Relaxed structures from a DFT study of these cases:
- (tert-butyl)(dimethylamino)dimethylsilane adsorbed on methylated amorphous SiO2 (a model of SiOCH), with 2.8 Si-CH3 and 1.4 OH per nm²
- the reaction O-H* + SiMe2(tBu)(NMe2) → O-SiMe2(tBu)* + HNMe2 (SiMe2(tBu)(NMe2) = (tert-butyl)(dimethylamino)dimethylsilane) on methylated amorphous SiO2 (a model of SiOCH), with 2.8 Si-CH3 and 1.4 OH per nm²

They can include metastable forms and reference structures, such as a clean host or a free molecule. Learned potentials proposed many of the starting structures, and made any amorphous part.

A slab (C10H34O56Si30), relaxed in r2SCAN+rVV10 with the first 34 atoms held:
130
Lattice="12.0481 0 0 -0.1842 12.0409 0 0 0 32.5" pbc="T T F"
H 6.495 8.504 6
H 1.397 2.37 6.221
H 5.891 4.253 6.189
H 11.44 11.547 6.236
O 0.269 11.59 6.618
O 0.771 2.226 6.933
O 8.161 3.645 7.092
H 10.634 4.226 7.212
Si 6.606 3.958 7.436
Si 6.571 8.685 7.449
Si 0.771 0.764 7.654
O 7.192 10.182 7.744
H 2.94 4.14 7.884
Si 9.444 3.98 8.027
O 5.941 2.668 8.148
O 7.549 7.546 8.092
O 5.076 8.57 8.086
O 2.237 0.405 8.21
O 6.488 5.182 8.481
O 9.145 0.083 8.704
O 11.695 0.874 8.784
O 9.067 5.368 8.81
O 3.884 10.753 8.875
O 9.703 2.679 8.951
Si 7.654 6.183 8.968
Si 7.948 10.878 9
Si 3.326 0.06 9.346
Si 10.2 1.178 9.301
Si 4.285 9.267 9.312
O 8.806 9.659 9.647
O 2.968 8.441 9.835
O 6.863 11.426 10.101
O 5.329 9.28 10.562
O 2.308 11.819 10.685
Si 3.017 4.298 9.33
O 3.017 5.893 9.464
O 4.472 1.163 9.661
Si 5.366 2.514 9.669
O 4.384 3.745 9.99
O 1.803 3.599 10.149
O 7.309 6.462 10.517
Si 2.85 7.022 10.576
O 6.536 2.622 10.806
O 10.323 1.088 10.904
Si 9.201 9.483 11.214
O 1.404 6.789 11.277
O 11.726 3.262 11.533
O 10.675 10.036 11.489
O 4.135 7.03 11.581
Si 1.297 3.316 11.663
O 9.021 7.968 11.72
Si 7.091 11.468 11.715
Si 10.462 2.34 11.921
O 9.035 3.161 11.858
Si 4.97 8.398 11.916
Si 7.578 2.414 12.033
Si 7.678 7.089 11.953
Si 2.002 0.295 12.132
O 7.932 0.847 12.07
O 8.171 10.349 12.097
O 1.966 1.93 12.212
O 0.31 11.839 12.339
O 6.409 7.96 12.517
O 1.681 4.576 12.64
Si 1.151 6.124 12.742
O 5.86 11.265 12.74
Si 11.419 10.622 12.798
O 3.978 9.247 12.864
O 8.009 5.963 13.038
O 11.69 6.13 13.343
O 0.253 9.371 13.314
O 2.732 11.615 13.262
O 10.748 1.839 13.414
O 7.068 2.768 13.531
O 1.922 7.177 13.727
H 9.217 3.877 13.779
O 10.382 11.266 13.885
Si 3.356 10.278 13.952
Si 1.128 8.478 14.347
Si 5.964 11.248 14.405
Si 10.32 0.728 14.51
Si 8.497 5.775 14.583
O 9.15 4.276 14.656
H 7.077 9.123 14.711
H 8.281 10.404 14.723
O 6.223 0.729 14.919
O 8.775 1.049 14.866
Si 7.361 1.881 14.907
Si 11.304 6.47 14.929
O 2.269 9.491 14.876
O 4.53 10.713 14.947
O 9.715 6.802 14.964
C 7.279 10.14 15.051
H 6.221 5.494 15.441
O 0.066 7.838 15.386
H 11.469 4.14 15.708
C 7.095 6.079 15.728
H 6.821 7.136 15.685
O 11.24 0.91 15.796
H 0.901 5.066 16.037
C 11.856 5.106 16.031
H 7.247 10.152 16.143
H 2.127 1.271 16.513
C 7.127 2.804 16.474
H 6.164 3.318 16.467
H 0.901 10.527 16.645
H 7.913 3.52 16.687
H 7.348 5.847 16.763
H 11.259 10.17 17.001
H 11.529 5.284 17.058
Si 11.939 0.553 17.249
C 1.462 1.549 17.335
H 7.097 2.068 17.281
H 1.261 2.619 17.252
C 0.07 10.771 17.309
H 9.963 2.745 17.42
H 8.979 0.321 17.462
H 2.003 1.376 18.268
H 0.359 10.452 18.313
C 9.437 0.204 18.449
C 10.348 2.535 18.42
C 10.706 1.055 18.59
H 11.216 3.178 18.586
H 9.459 11.183 18.601
H 9.577 2.826 19.145
H 8.694 0.506 19.197
C 11.31 0.837 19.981
H 0.162 1.439 20.131
H 11.388 11.831 20.154
H 10.59 1.125 20.756
